Relaxed structures from a DFT study of SiH3N(CH3)2 adsorbed on Co/Si-terminated CoSi(100) precovered with 1.3 iPr-amd per nm²

They can include metastable forms and reference structures, such as a clean host or a free molecule. Learned potentials proposed many of the starting structures, and made any amorphous part.

A slab (C18Co64H43N5Si65), relaxed in rev-vdW-DF2 with the first 64 atoms held:
195
Lattice="12.4992 0 0 0 12.4992 0 0 0 27.5" pbc="T T F"
Co 0 2.219 6
Co 6.25 2.219 6
Co 3.125 5.344 6
Co 9.374 5.344 6
Co 0 8.469 6
Co 6.25 8.469 6
Co 3.125 11.594 6
Co 9.374 11.594 6
Si 0.983 0 6.055
Si 7.232 0 6.055
Si 4.107 3.125 6.055
Si 10.357 3.125 6.055
Si 0.983 6.25 6.055
Si 7.232 6.25 6.055
Si 4.107 9.374 6.055
Si 10.357 9.374 6.055
Si 4.687 0.58 6.874
Si 10.937 0.58 6.874
Co 2.468 1.562 6.929
Co 8.718 1.562 6.929
Si 1.562 3.704 6.874
Si 7.812 3.704 6.874
Co 5.593 4.687 6.929
Co 11.842 4.687 6.929
Si 4.687 6.829 6.874
Si 10.937 6.829 6.874
Co 2.468 7.812 6.929
Co 8.718 7.812 6.929
Si 1.562 9.954 6.874
Si 7.812 9.954 6.874
Co 5.593 10.937 6.929
Co 11.842 10.937 6.929
Co 4.687 2.468 8.21
Co 10.937 2.468 8.21
Co 1.562 5.593 8.21
Co 7.812 5.593 8.21
Co 4.687 8.718 8.21
Co 10.937 8.718 8.21
Co 1.562 11.842 8.21
Co 7.812 11.842 8.21
Si 0.58 1.562 8.264
Si 6.829 1.562 8.264
Si 3.704 4.687 8.264
Si 9.954 4.687 8.264
Si 0.58 7.812 8.264
Si 6.829 7.812 8.264
Si 3.704 10.937 8.264
Si 9.954 10.937 8.264
Co 5.344 0 9.138
Co 11.594 0 9.138
Si 3.125 0.983 9.084
Si 9.374 0.983 9.084
Co 2.219 3.125 9.138
Co 8.469 3.125 9.138
Si 0 4.107 9.084
Si 6.25 4.107 9.084
Co 5.344 6.25 9.138
Co 11.594 6.25 9.138
Si 3.125 7.232 9.084
Si 9.374 7.232 9.084
Co 2.219 9.374 9.138
Co 8.469 9.374 9.138
Si 0 10.357 9.084
Si 6.25 10.357 9.084
Co 0.018 2.226 10.427
Co 6.27 2.216 10.41
Co 9.398 5.338 10.418
Co 3.132 5.367 10.434
Co 0.023 8.466 10.427
Co 6.254 8.454 10.426
Co 3.132 11.589 10.428
Co 9.386 11.597 10.422
Si 0.978 0.002 10.494
Si 4.103 3.139 10.48
Si 10.37 3.131 10.489
Si 7.233 6.248 10.466
Si 0.986 6.253 10.524
Si 4.104 9.353 10.495
Si 10.363 9.372 10.482
Si 7.238 12.493 10.479
Si 4.696 0.556 11.274
Si 10.949 0.587 11.287
Co 2.459 1.572 11.339
Co 8.742 1.559 11.317
Si 1.575 3.705 11.322
Si 7.832 3.684 11.304
Co 5.583 4.682 11.313
Co 11.861 4.662 11.329
Si 10.942 6.827 11.283
Co 8.724 7.79 11.286
Si 1.577 9.929 11.333
Si 7.809 9.939 11.292
Co 5.608 10.892 11.296
Co 11.856 10.895 11.324
Si 4.709 6.802 11.363
Co 2.473 7.811 11.402
Co 7.838 5.584 12.541
Co 4.726 2.454 12.564
Co 10.994 2.52 12.624
Co 4.725 8.709 12.627
Co 10.983 8.742 12.592
Co 1.561 11.831 12.594
Co 7.84 11.852 12.599
Co 1.593 5.568 12.66
Si 6.849 1.507 12.75
Si 6.845 7.755 12.831
Si 3.708 10.881 12.782
Si 9.962 10.929 12.793
Si 0.616 1.562 12.902
Si 3.733 4.684 12.861
Si 9.953 4.666 12.853
Si 0.617 7.808 12.895
Co 11.57 12.473 13.347
Si 3.2 0.854 13.411
Si 6.28 3.967 13.426
Co 11.558 6.238 13.364
Si 9.442 7.18 13.419
Co 8.449 9.313 13.394
Co 5.316 12.422 13.383
Si 9.463 0.945 13.454
Co 8.448 3.044 13.493
Si 3.226 7.173 13.548
Si 6.338 10.296 13.454
Co 2.306 3.01 13.557
Si 0.042 4.079 13.575
Co 5.425 6.079 13.606
Co 2.224 9.322 13.618
Si 0.055 10.284 13.555
H 3.217 2.848 14.76
N 7.014 3.669 15.091
H 6.179 1.786 15.18
H 10.361 9.943 15.171
N 12.35 10.344 15.365
N 6.228 5.854 15.459
H 4.122 9.502 15.506
N 2.128 9.952 15.485
Si 1.744 3.415 15.643
N 12.442 3.947 15.577
H 11.766 1.941 15.677
H 4.042 11.966 15.678
H 10.485 3.166 15.794
C 7.067 4.899 15.794
H 0.377 6.008 15.81
H 7.75 8.132 15.785
C 6.553 2.502 15.938
H 11.14 5.575 15.945
H 5.242 7.593 15.892
C 11.034 10.16 16.023
H 8.537 1.623 16.088
C 11.515 2.924 16.102
C 1.025 10.398 16.064
H 10.569 12.279 16.075
C 12.168 5.26 16.197
C 3.419 9.949 16.227
H 4.646 3.495 16.294
H 11.313 8.032 16.262
H 2.364 4.587 16.355
H 8.902 5.771 16.398
C 5.996 6.985 16.412
C 4.031 11.316 16.569
C 7.647 1.778 16.718
H 1.674 2.312 16.67
C 7.176 7.921 16.703
C 10.429 11.389 16.709
C 5.372 2.87 16.834
C 8.184 5.031 16.794
H 9.343 11.232 16.818
H 8.714 4.081 16.894
C 11.013 8.892 16.88
H 5.082 11.159 16.866
H 7.27 0.785 17.012
H 3.099 7.981 17.075
H 6.776 8.883 17.064
H 4.862 1.951 17.163
H 11.59 2.88 17.203
H 9.991 8.712 17.249
H 0.729 12.163 17.209
H 12.274 5.196 17.294
H 4.394 5.933 17.45
C 3.354 8.995 17.419
C 0.979 11.105 17.397
H 3.532 11.86 17.382
H 7.859 7.537 17.472
H 7.937 2.305 17.64
H 5.692 3.417 17.735
C 5.352 6.42 17.687
H 10.841 11.595 17.707
H 7.872 5.375 17.788
H 11.682 8.944 17.752
H 4.335 8.966 17.91
H 1.916 11.071 17.945
H 0.195 10.692 18.041
H 5.993 5.677 18.176
H 2.615 9.287 18.176
H 5.166 7.218 18.415

A slab (C18Co64H43N5Si65), relaxed in rev-vdW-DF2 with the first 64 atoms held:
195
Lattice="12.4992 0 0 0 12.4992 0 0 0 27.5" pbc="T T F"
Co 0 2.219 6
Co 6.25 2.219 6
Co 3.125 5.344 6
Co 9.374 5.344 6
Co 0 8.469 6
Co 6.25 8.469 6
Co 3.125 11.594 6
Co 9.374 11.594 6
Si 0.983 0 6.055
Si 7.232 0 6.055
Si 4.107 3.125 6.055
Si 10.357 3.125 6.055
Si 0.983 6.25 6.055
Si 7.232 6.25 6.055
Si 4.107 9.374 6.055
Si 10.357 9.374 6.055
Si 4.687 0.58 6.874
Si 10.937 0.58 6.874
Co 2.468 1.562 6.929
Co 8.718 1.562 6.929
Si 1.562 3.704 6.874
Si 7.812 3.704 6.874
Co 5.593 4.687 6.929
Co 11.842 4.687 6.929
Si 4.687 6.829 6.874
Si 10.937 6.829 6.874
Co 2.468 7.812 6.929
Co 8.718 7.812 6.929
Si 1.562 9.954 6.874
Si 7.812 9.954 6.874
Co 5.593 10.937 6.929
Co 11.842 10.937 6.929
Co 4.687 2.468 8.21
Co 10.937 2.468 8.21
Co 1.562 5.593 8.21
Co 7.812 5.593 8.21
Co 4.687 8.718 8.21
Co 10.937 8.718 8.21
Co 1.562 11.842 8.21
Co 7.812 11.842 8.21
Si 0.58 1.562 8.264
Si 6.829 1.562 8.264
Si 3.704 4.687 8.264
Si 9.954 4.687 8.264
Si 0.58 7.812 8.264
Si 6.829 7.812 8.264
Si 3.704 10.937 8.264
Si 9.954 10.937 8.264
Co 5.344 0 9.138
Co 11.594 0 9.138
Si 3.125 0.983 9.084
Si 9.374 0.983 9.084
Co 2.219 3.125 9.138
Co 8.469 3.125 9.138
Si 0 4.107 9.084
Si 6.25 4.107 9.084
Co 5.344 6.25 9.138
Co 11.594 6.25 9.138
Si 3.125 7.232 9.084
Si 9.374 7.232 9.084
Co 2.219 9.374 9.138
Co 8.469 9.374 9.138
Si 0 10.357 9.084
Si 6.25 10.357 9.084
Co 0.018 2.226 10.427
Co 6.27 2.216 10.41
Co 9.399 5.338 10.418
Co 3.133 5.367 10.434
Co 0.023 8.467 10.428
Co 6.254 8.454 10.426
Co 3.132 11.589 10.428
Co 9.387 11.597 10.422
Si 0.978 0.003 10.494
Si 4.103 3.14 10.48
Si 10.37 3.131 10.489
Si 7.233 6.248 10.467
Si 0.986 6.254 10.524
Si 4.104 9.353 10.495
Si 10.363 9.372 10.483
Si 7.239 12.493 10.479
Si 4.697 0.556 11.274
Si 10.949 0.588 11.287
Co 2.459 1.573 11.339
Co 8.743 1.56 11.317
Si 1.575 3.706 11.322
Si 7.832 3.684 11.305
Co 5.583 4.683 11.314
Co 11.861 4.662 11.329
Si 10.942 6.828 11.283
Co 8.725 7.791 11.286
Si 1.577 9.93 11.333
Si 7.81 9.94 11.292
Co 5.608 10.893 11.296
Co 11.857 10.896 11.324
Si 4.709 6.803 11.364
Co 2.473 7.812 11.403
Co 7.838 5.584 12.542
Co 4.726 2.455 12.564
Co 10.995 2.521 12.625
Co 4.726 8.71 12.626
Co 10.984 8.744 12.595
Co 1.562 11.832 12.593
Co 7.841 11.852 12.599
Si 6.849 1.508 12.75
Co 1.594 5.569 12.66
Si 6.845 7.755 12.83
Si 3.708 10.881 12.781
Si 9.963 10.93 12.794
Si 0.616 1.563 12.903
Si 3.734 4.685 12.863
Si 9.953 4.666 12.853
Si 0.618 7.81 12.895
Co 11.571 12.474 13.346
Si 3.2 0.855 13.41
Si 6.28 3.969 13.427
Co 11.558 6.24 13.364
Si 9.443 7.181 13.418
Co 8.45 9.314 13.394
Co 5.316 12.422 13.382
Si 9.464 0.946 13.453
Co 8.447 3.044 13.493
Si 3.227 7.173 13.549
Si 6.339 10.296 13.453
Co 2.305 3.011 13.558
Si 0.043 4.082 13.574
Co 5.426 6.081 13.608
Co 2.226 9.323 13.617
Si 0.057 10.286 13.557
H 3.213 2.84 14.764
N 7.007 3.667 15.095
H 6.153 1.793 15.176
H 10.366 9.971 15.183
N 12.359 10.356 15.367
N 6.231 5.855 15.463
H 4.125 9.482 15.51
N 2.136 9.956 15.483
Si 1.74 3.412 15.645
N 12.443 3.961 15.576
H 11.741 1.966 15.684
H 4.094 11.938 15.652
H 10.476 3.207 15.797
C 7.062 4.895 15.8
H 0.405 6.018 15.801
H 7.758 8.133 15.771
C 6.539 2.499 15.936
H 11.162 5.611 15.926
H 5.255 7.6 15.894
C 11.044 10.188 16.031
H 8.517 1.605 16.072
C 11.502 2.953 16.105
C 1.037 10.409 16.062
H 10.6 12.313 16.069
C 12.184 5.282 16.186
C 3.427 9.944 16.227
H 4.643 3.506 16.308
H 11.303 8.059 16.29
H 2.367 4.576 16.364
H 8.923 5.717 16.386
C 6.007 6.99 16.413
C 4.057 11.306 16.555
C 7.629 1.756 16.705
H 1.657 2.306 16.666
C 7.194 7.921 16.695
C 10.452 11.428 16.71
C 5.367 2.874 16.841
C 8.177 5.017 16.804
H 9.365 11.283 16.822
H 8.674 4.053 16.938
C 11.013 8.928 16.899
H 5.099 11.136 16.874
H 7.245 0.761 16.983
H 3.088 7.986 17.092
H 6.802 8.883 17.064
H 4.852 1.957 17.171
H 11.577 2.912 17.206
H 0.747 12.184 17.194
H 12.28 5.222 17.285
H 9.991 8.762 17.273
H 3.552 11.875 17.348
C 3.35 9.001 17.427
C 0.998 11.128 17.389
H 4.401 5.955 17.461
H 7.886 7.532 17.454
H 7.924 2.266 17.635
H 5.697 3.415 17.742
C 5.364 6.433 17.693
H 10.869 11.637 17.705
H 7.873 5.406 17.782
H 11.685 8.983 17.769
H 4.329 8.968 17.922
H 1.939 11.1 17.931
H 0.219 10.72 18.043
H 6 5.686 18.182
H 2.612 9.306 18.18
H 5.19 7.236 18.419

A slab (C18Co64H43N5Si65), relaxed in rev-vdW-DF2 with the first 64 atoms held:
195
Lattice="12.4992 0 0 0 12.4992 0 0 0 27.5" pbc="T T F"
Co 0 2.219 6
Co 6.25 2.219 6
Co 3.125 5.344 6
Co 9.374 5.344 6
Co 0 8.469 6
Co 6.25 8.469 6
Co 3.125 11.594 6
Co 9.374 11.594 6
Si 0.983 0 6.055
Si 7.232 0 6.055
Si 4.107 3.125 6.055
Si 10.357 3.125 6.055
Si 0.983 6.25 6.055
Si 7.232 6.25 6.055
Si 4.107 9.374 6.055
Si 10.357 9.374 6.055
Si 4.687 0.58 6.874
Si 10.937 0.58 6.874
Co 2.468 1.562 6.929
Co 8.718 1.562 6.929
Si 1.562 3.704 6.874
Si 7.812 3.704 6.874
Co 5.593 4.687 6.929
Co 11.842 4.687 6.929
Si 4.687 6.829 6.874
Si 10.937 6.829 6.874
Co 2.468 7.812 6.929
Co 8.718 7.812 6.929
Si 1.562 9.954 6.874
Si 7.812 9.954 6.874
Co 5.593 10.937 6.929
Co 11.842 10.937 6.929
Co 4.687 2.468 8.21
Co 10.937 2.468 8.21
Co 1.562 5.593 8.21
Co 7.812 5.593 8.21
Co 4.687 8.718 8.21
Co 10.937 8.718 8.21
Co 1.562 11.842 8.21
Co 7.812 11.842 8.21
Si 0.58 1.562 8.264
Si 6.829 1.562 8.264
Si 3.704 4.687 8.264
Si 9.954 4.687 8.264
Si 0.58 7.812 8.264
Si 6.829 7.812 8.264
Si 3.704 10.937 8.264
Si 9.954 10.937 8.264
Co 5.344 0 9.138
Co 11.594 0 9.138
Si 3.125 0.983 9.084
Si 9.374 0.983 9.084
Co 2.219 3.125 9.138
Co 8.469 3.125 9.138
Si 0 4.107 9.084
Si 6.25 4.107 9.084
Co 5.344 6.25 9.138
Co 11.594 6.25 9.138
Si 3.125 7.232 9.084
Si 9.374 7.232 9.084
Co 2.219 9.374 9.138
Co 8.469 9.374 9.138
Si 0 10.357 9.084
Si 6.25 10.357 9.084
Co 0.02 2.223 10.43
Co 6.27 2.217 10.413
Co 9.398 5.333 10.417
Co 3.133 5.367 10.435
Co 0.029 8.466 10.428
Co 6.249 8.452 10.426
Co 3.138 11.591 10.425
Co 9.385 11.602 10.42
Si 0.983 0.009 10.485
Si 7.237 0.001 10.479
Si 4.103 3.139 10.484
Si 10.371 3.123 10.49
Si 7.231 6.245 10.464
Si 0.988 6.25 10.524
Si 4.104 9.357 10.496
Si 10.362 9.37 10.47
Si 4.694 0.555 11.283
Si 10.962 0.581 11.316
Co 8.747 1.56 11.328
Si 1.577 3.701 11.325
Si 7.831 3.682 11.308
Co 5.58 4.686 11.315
Co 11.863 4.657 11.329
Si 10.943 6.819 11.277
Co 8.721 7.789 11.278
Si 1.591 9.932 11.32
Si 7.805 9.944 11.281
Co 5.602 10.896 11.296
Co 11.851 10.904 11.316
Co 2.461 1.57 11.352
Si 4.705 6.807 11.365
Co 2.469 7.816 11.409
Co 7.836 5.584 12.538
Co 4.728 2.458 12.57
Co 10.993 2.513 12.629
Co 4.712 8.721 12.634
Co 10.97 8.731 12.573
Co 1.568 11.828 12.571
Co 7.84 11.862 12.596
Co 1.593 5.563 12.662
Si 9.946 10.938 12.747
Si 6.849 1.515 12.759
Si 6.838 7.765 12.81
Si 3.697 10.878 12.827
Si 0.61 1.546 12.909
Si 3.737 4.686 12.872
Si 9.951 4.657 12.85
Si 0.614 7.783 12.894
Si 3.21 0.849 13.437
Si 6.276 3.983 13.433
Co 11.551 6.23 13.363
Si 9.438 7.171 13.399
Co 8.45 9.316 13.377
Si 0.035 10.246 13.444
Si 6.346 10.306 13.435
Co 5.32 12.425 13.387
Co 11.57 12.447 13.422
Si 9.467 0.947 13.476
Co 8.444 3.045 13.505
Si 3.225 7.179 13.548
Co 2.305 3.007 13.567
Si 0.042 4.072 13.574
Co 5.43 6.099 13.607
Co 2.173 9.323 13.667
H 3.216 2.859 14.773
N 6.999 3.688 15.105
H 10.25 10.099 15.101
N 12.191 10.779 15.149
H 6.069 1.849 15.209
N 6.307 5.905 15.452
H 4.661 9.57 15.503
N 1.878 10.006 15.542
Si 1.749 3.457 15.645
N 12.442 3.975 15.577
H 8.013 8.091 15.649
H 11.758 1.974 15.678
H 10.484 3.202 15.812
C 7.1 4.919 15.797
H 0.387 6.034 15.792
H 5.475 7.736 15.798
H 11.145 5.619 15.909
C 10.964 10.357 15.907
C 0.867 10.772 15.903
C 6.494 2.545 15.958
H 11.636 8.299 16.036
H 8.442 1.591 16.077
C 11.516 2.956 16.11
H 4.321 11.191 16.129
C 12.167 5.297 16.177
H 3.075 7.569 16.224
H 10.257 12.391 16.184
H 4.638 3.623 16.333
H 2.364 4.652 16.321
C 6.185 7.101 16.343
H 8.989 5.676 16.389
C 4.258 10.117 16.366
C 7.436 7.958 16.58
C 2.826 9.703 16.649
C 7.564 1.766 16.719
H 1.69 2.389 16.707
C 11.211 9.071 16.696
C 10.292 11.444 16.744
C 8.216 5.006 16.803
H 0.215 0.046 16.885
C 5.352 2.986 16.873
H 8.676 4.025 16.944
H 7.111 8.959 16.905
H 9.253 11.139 16.947
H 7.153 0.782 16.997
C 2.654 8.224 17.003
H 1.586 7.982 17.104
H 10.256 8.695 17.094
C 0.908 11.72 17.081
H 4.816 2.098 17.245
H 11.6 2.911 17.21
H 4.889 9.916 17.247
H 1.912 12.15 17.2
H 12.259 5.244 17.277
H 8.1 7.555 17.357
H 4.594 6.141 17.483
H 11.893 9.228 17.547
H 2.5 10.256 17.541
H 7.882 2.265 17.647
H 5.719 3.548 17.747
C 5.524 6.695 17.665
H 10.786 11.615 17.712
H 7.918 5.407 17.779
H 3.149 8.007 17.958
H 0.618 11.252 18.036
H 5.29 7.597 18.248
H 6.181 6.07 18.285

A slab (C18Co64H43N5Si65), relaxed in rev-vdW-DF2 with the first 64 atoms held:
195
Lattice="12.4992 0 0 0 12.4992 0 0 0 27.5" pbc="T T F"
Co 0 2.219 6
Co 6.25 2.219 6
Co 3.125 5.344 6
Co 9.374 5.344 6
Co 0 8.469 6
Co 6.25 8.469 6
Co 3.125 11.594 6
Co 9.374 11.594 6
Si 0.983 0 6.055
Si 7.232 0 6.055
Si 4.107 3.125 6.055
Si 10.357 3.125 6.055
Si 0.983 6.25 6.055
Si 7.232 6.25 6.055
Si 4.107 9.374 6.055
Si 10.357 9.374 6.055
Si 4.687 0.58 6.874
Si 10.937 0.58 6.874
Co 2.468 1.562 6.929
Co 8.718 1.562 6.929
Si 1.562 3.704 6.874
Si 7.812 3.704 6.874
Co 5.593 4.687 6.929
Co 11.842 4.687 6.929
Si 4.687 6.829 6.874
Si 10.937 6.829 6.874
Co 2.468 7.812 6.929
Co 8.718 7.812 6.929
Si 1.562 9.954 6.874
Si 7.812 9.954 6.874
Co 5.593 10.937 6.929
Co 11.842 10.937 6.929
Co 4.687 2.468 8.21
Co 10.937 2.468 8.21
Co 1.562 5.593 8.21
Co 7.812 5.593 8.21
Co 4.687 8.718 8.21
Co 10.937 8.718 8.21
Co 1.562 11.842 8.21
Co 7.812 11.842 8.21
Si 0.58 1.562 8.264
Si 6.829 1.562 8.264
Si 3.704 4.687 8.264
Si 9.954 4.687 8.264
Si 0.58 7.812 8.264
Si 6.829 7.812 8.264
Si 3.704 10.937 8.264
Si 9.954 10.937 8.264
Co 5.344 0 9.138
Co 11.594 0 9.138
Si 3.125 0.983 9.084
Si 9.374 0.983 9.084
Co 2.219 3.125 9.138
Co 8.469 3.125 9.138
Si 0 4.107 9.084
Si 6.25 4.107 9.084
Co 5.344 6.25 9.138
Co 11.594 6.25 9.138
Si 3.125 7.232 9.084
Si 9.374 7.232 9.084
Co 2.219 9.374 9.138
Co 8.469 9.374 9.138
Si 0 10.357 9.084
Si 6.25 10.357 9.084
Co 0.02 2.227 10.424
Co 6.262 2.224 10.422
Co 9.393 5.336 10.421
Co 3.144 5.356 10.431
Co 0.023 8.47 10.426
Co 6.251 8.456 10.421
Co 3.131 11.596 10.431
Co 9.38 11.587 10.42
Si 0.982 0 10.504
Si 4.108 3.14 10.49
Si 10.365 3.132 10.495
Si 0.992 6.245 10.505
Si 7.229 6.229 10.491
Si 4.102 9.367 10.487
Si 10.364 9.373 10.483
Si 7.227 12.495 10.482
Si 4.692 0.555 11.293
Si 10.95 0.588 11.269
Co 8.738 1.538 11.286
Si 1.586 3.698 11.323
Si 7.815 3.689 11.298
Co 11.869 4.663 11.324
Si 4.716 6.803 11.341
Si 10.944 6.834 11.272
Co 8.727 7.783 11.281
Si 1.582 9.936 11.338
Si 7.804 9.945 11.289
Co 5.598 10.9 11.302
Co 11.866 10.899 11.327
Co 2.454 1.566 11.358
Co 5.606 4.67 11.364
Co 2.477 7.807 11.361
Co 4.715 2.455 12.568
Co 11.015 2.512 12.618
Co 1.606 5.571 12.637
Co 7.853 5.572 12.603
Co 4.718 8.733 12.607
Co 10.995 8.755 12.597
Co 1.575 11.833 12.624
Co 7.835 11.865 12.602
Si 6.832 1.557 12.797
Si 9.975 4.674 12.848
Si 0.61 7.81 12.827
Si 6.836 7.789 12.759
Si 3.701 10.87 12.844
Si 9.958 10.914 12.761
Si 0.628 1.554 12.92
Si 3.759 4.675 12.856
Co 11.574 6.246 13.343
Co 11.562 12.478 13.332
Si 9.466 0.934 13.394
Co 8.483 3.046 13.378
Si 9.466 7.187 13.394
Co 8.449 9.313 13.392
Co 5.32 12.425 13.406
Si 3.213 0.86 13.452
Si 3.247 7.144 13.474
Si 6.333 10.305 13.464
Co 2.309 3.017 13.574
Si 6.321 3.995 13.628
Si 0.051 4.088 13.552
Co 5.423 6.166 13.564
Co 2.21 9.249 13.612
Si 0.097 10.321 13.597
H 3.212 2.959 14.793
H 7.385 7.628 15.105
H 10.842 11.552 15.136
H 5.792 1.767 15.215
N 12.314 10.168 15.401
N 5.943 3.787 15.462
N 12.405 4.043 15.546
N 6.069 6.098 15.48
N 1.96 9.324 15.539
Si 1.659 3.359 15.649
H 3.931 8.83 15.589
H 9.673 9.477 15.638
H 11.447 2.159 15.666
H 8.148 2.28 15.707
H 0.54 6.063 15.677
H 11.265 5.814 15.807
H 10.366 3.56 15.855
H 8.633 5.626 15.986
C 7.034 7.107 16.017
C 11.212 10.956 16.008
C 6.012 2.438 16.07
C 11.363 3.16 16.107
C 12.256 5.411 16.09
C 0.811 9.611 16.134
C 6.01 4.941 16.151
H 5.718 8.786 16.333
C 3.155 8.983 16.352
C 7.431 2.093 16.532
H 2.308 4.426 16.492
H 2.514 6.911 16.535
C 10.001 10.141 16.46
H 3.816 11.039 16.482
H 0.054 0.053 16.619
H 1.463 2.191 16.579
C 8.31 6.481 16.602
H 9.117 7.232 16.583
H 9.169 10.823 16.697
H 7.492 1.022 16.785
H 3.98 2.526 16.882
C 6.494 8.24 16.88
C 11.677 12.015 17.014
H 4.834 0.995 17.142
C 4.958 2.089 17.126
C 3.07 7.657 17.124
H 7.314 8.951 17.075
H 10.864 0.246 17.158
H 11.476 3.097 17.203
H 12.339 5.394 17.192
C 3.61 10.202 17.169
H 4.08 7.255 17.265
H 10.193 9.516 17.345
H 7.751 2.678 17.408
H 8.203 6.144 17.644
H 0.4 8.112 17.584
C 0.514 9.207 17.561
C 5.942 4.933 17.658
H 4.532 9.975 17.722
H 4.925 4.627 17.946
H 6.092 7.919 17.853
H 12.08 9.638 17.92
H 2.862 10.544 17.898
H 11.934 11.613 18.004
H 5.236 2.405 18.141
H 6.648 4.234 18.125
H 6.107 5.932 18.065
H 2.601 7.744 18.113
H 1.309 9.471 18.263

A slab (C18Co64H43N5Si65), relaxed in rev-vdW-DF2 with the first 64 atoms held:
195
Lattice="12.4992 0 0 0 12.4992 0 0 0 27.5" pbc="T T F"
Co 0 2.219 6
Co 6.25 2.219 6
Co 3.125 5.344 6
Co 9.374 5.344 6
Co 0 8.469 6
Co 6.25 8.469 6
Co 3.125 11.594 6
Co 9.374 11.594 6
Si 0.983 0 6.055
Si 7.232 0 6.055
Si 4.107 3.125 6.055
Si 10.357 3.125 6.055
Si 0.983 6.25 6.055
Si 7.232 6.25 6.055
Si 4.107 9.374 6.055
Si 10.357 9.374 6.055
Si 4.687 0.58 6.874
Si 10.937 0.58 6.874
Co 2.468 1.562 6.929
Co 8.718 1.562 6.929
Si 1.562 3.704 6.874
Si 7.812 3.704 6.874
Co 5.593 4.687 6.929
Co 11.842 4.687 6.929
Si 4.687 6.829 6.874
Si 10.937 6.829 6.874
Co 2.468 7.812 6.929
Co 8.718 7.812 6.929
Si 1.562 9.954 6.874
Si 7.812 9.954 6.874
Co 5.593 10.937 6.929
Co 11.842 10.937 6.929
Co 4.687 2.468 8.21
Co 10.937 2.468 8.21
Co 1.562 5.593 8.21
Co 7.812 5.593 8.21
Co 4.687 8.718 8.21
Co 10.937 8.718 8.21
Co 1.562 11.842 8.21
Co 7.812 11.842 8.21
Si 0.58 1.562 8.264
Si 6.829 1.562 8.264
Si 3.704 4.687 8.264
Si 9.954 4.687 8.264
Si 0.58 7.812 8.264
Si 6.829 7.812 8.264
Si 3.704 10.937 8.264
Si 9.954 10.937 8.264
Co 5.344 0 9.138
Co 11.594 0 9.138
Si 3.125 0.983 9.084
Si 9.374 0.983 9.084
Co 2.219 3.125 9.138
Co 8.469 3.125 9.138
Si 0 4.107 9.084
Si 6.25 4.107 9.084
Co 5.344 6.25 9.138
Co 11.594 6.25 9.138
Si 3.125 7.232 9.084
Si 9.374 7.232 9.084
Co 2.219 9.374 9.138
Co 8.469 9.374 9.138
Si 0 10.357 9.084
Si 6.25 10.357 9.084
Co 0.013 2.215 10.427
Co 6.262 2.223 10.426
Co 3.14 5.348 10.425
Co 9.388 5.338 10.421
Co 0.013 8.463 10.426
Co 6.262 8.473 10.427
Co 3.141 11.597 10.425
Co 9.386 11.586 10.421
Si 0.991 0.001 10.495
Si 4.107 3.122 10.495
Si 10.358 3.123 10.492
Si 0.99 6.249 10.497
Si 7.231 6.246 10.484
Si 4.107 9.371 10.496
Si 10.359 9.37 10.489
Si 7.23 12.495 10.483
Si 4.704 0.563 11.333
Si 10.94 0.57 11.298
Co 2.493 1.526 11.334
Co 8.734 1.523 11.302
Si 1.572 3.71 11.287
Si 7.825 3.686 11.296
Co 5.593 4.688 11.34
Co 11.861 4.666 11.304
Si 4.703 6.814 11.333
Si 10.94 6.817 11.301
Co 2.494 7.774 11.334
Co 8.734 7.773 11.304
Si 7.824 9.934 11.299
Si 1.574 9.957 11.285
Co 5.594 10.938 11.343
Co 11.862 10.915 11.3
Co 4.702 2.464 12.603
Co 10.977 2.491 12.611
Co 1.628 5.637 12.625
Co 7.858 5.591 12.592
Co 4.704 8.714 12.606
Co 10.979 8.741 12.607
Co 7.855 11.841 12.593
Co 1.629 11.884 12.619
Si 6.834 1.512 12.808
Si 0.603 1.554 12.8
Si 0.604 7.801 12.802
Si 6.836 7.763 12.81
Si 9.977 10.911 12.836
Si 3.739 4.689 12.857
Si 9.98 4.662 12.856
Si 3.74 10.938 12.859
Co 8.454 3.046 13.398
Co 2.212 3.103 13.351
Si 6.332 4 13.444
Si 0.102 4.08 13.446
Co 11.586 6.2 13.408
Co 8.456 9.298 13.406
Co 2.215 9.351 13.351
Si 0.107 10.327 13.436
Co 11.587 12.448 13.4
Si 9.471 0.929 13.461
Si 9.472 7.182 13.465
Si 6.333 10.252 13.452
Si 3.246 0.933 13.622
Co 5.374 6.136 13.558
Si 3.252 7.184 13.633
Co 5.373 12.387 13.564
H 1.131 1.212 15.233
H 7.316 5.909 15.286
H 1.172 7.578 15.257
H 7.297 12.129 15.325
N 3.122 0.858 15.45
N 5.339 0.191 15.474
N 5.35 6.419 15.471
N 3.137 7.097 15.466
H 11.116 9.618 16.047
C 4.279 0.634 16.134
C 1.814 1.128 16.097
H 7.298 1.965 16.108
C 6.657 6.139 16.136
C 4.292 6.846 16.143
C 1.845 7.426 16.12
H 7.29 8.212 16.144
H 10.478 11.278 16.144
H 2.208 3.26 16.206
H 1.186 5.371 16.219
H 9.369 9.88 16.234
H 1.248 11.55 16.241
C 6.634 12.403 16.159
H 2.39 9.52 16.302
H 6.133 4.054 16.407
H 6.09 10.328 16.457
C 10.367 10.26 16.549
C 7.325 1.111 16.803
C 1.708 2.482 16.807
C 7.329 7.337 16.811
H 0.645 2.76 16.891
C 1.23 6.249 16.879
C 1.824 8.763 16.87
C 1.272 12.438 16.888
H 8.385 0.862 16.969
C 6.63 4.857 16.974
H 8.392 7.091 16.965
H 0.785 9.12 16.953
C 6.551 11.147 17.034
H 0.239 0.157 17.201
H 7.663 4.532 17.179
H 0.198 6.504 17.167
H 7.563 10.829 17.324
C 4.333 1.004 17.596
C 4.349 7.147 17.621
H 4.524 2.087 17.683
H 6.905 1.428 17.767
H 2.138 2.493 17.818
H 1.771 5.968 17.795
H 6.905 7.619 17.785
H 4.56 8.219 17.766
H 1.847 12.19 17.793
H 6.114 4.96 17.94
H 2.236 8.711 17.888
H 11.204 8.24 18.037
N 10.569 10.249 17.988
H 5.97 11.28 17.957
H 5.126 0.479 18.128
H 3.389 0.794 18.102
H 5.13 6.578 18.123
H 3.4 6.927 18.114
H 10.596 0.347 18.168
H 9.513 8.473 18.554
C 10.525 8.922 18.581
Si 10.288 11.633 18.98
H 8.883 11.777 19.5
H 10.854 8.959 19.631
H 11.179 11.54 20.176
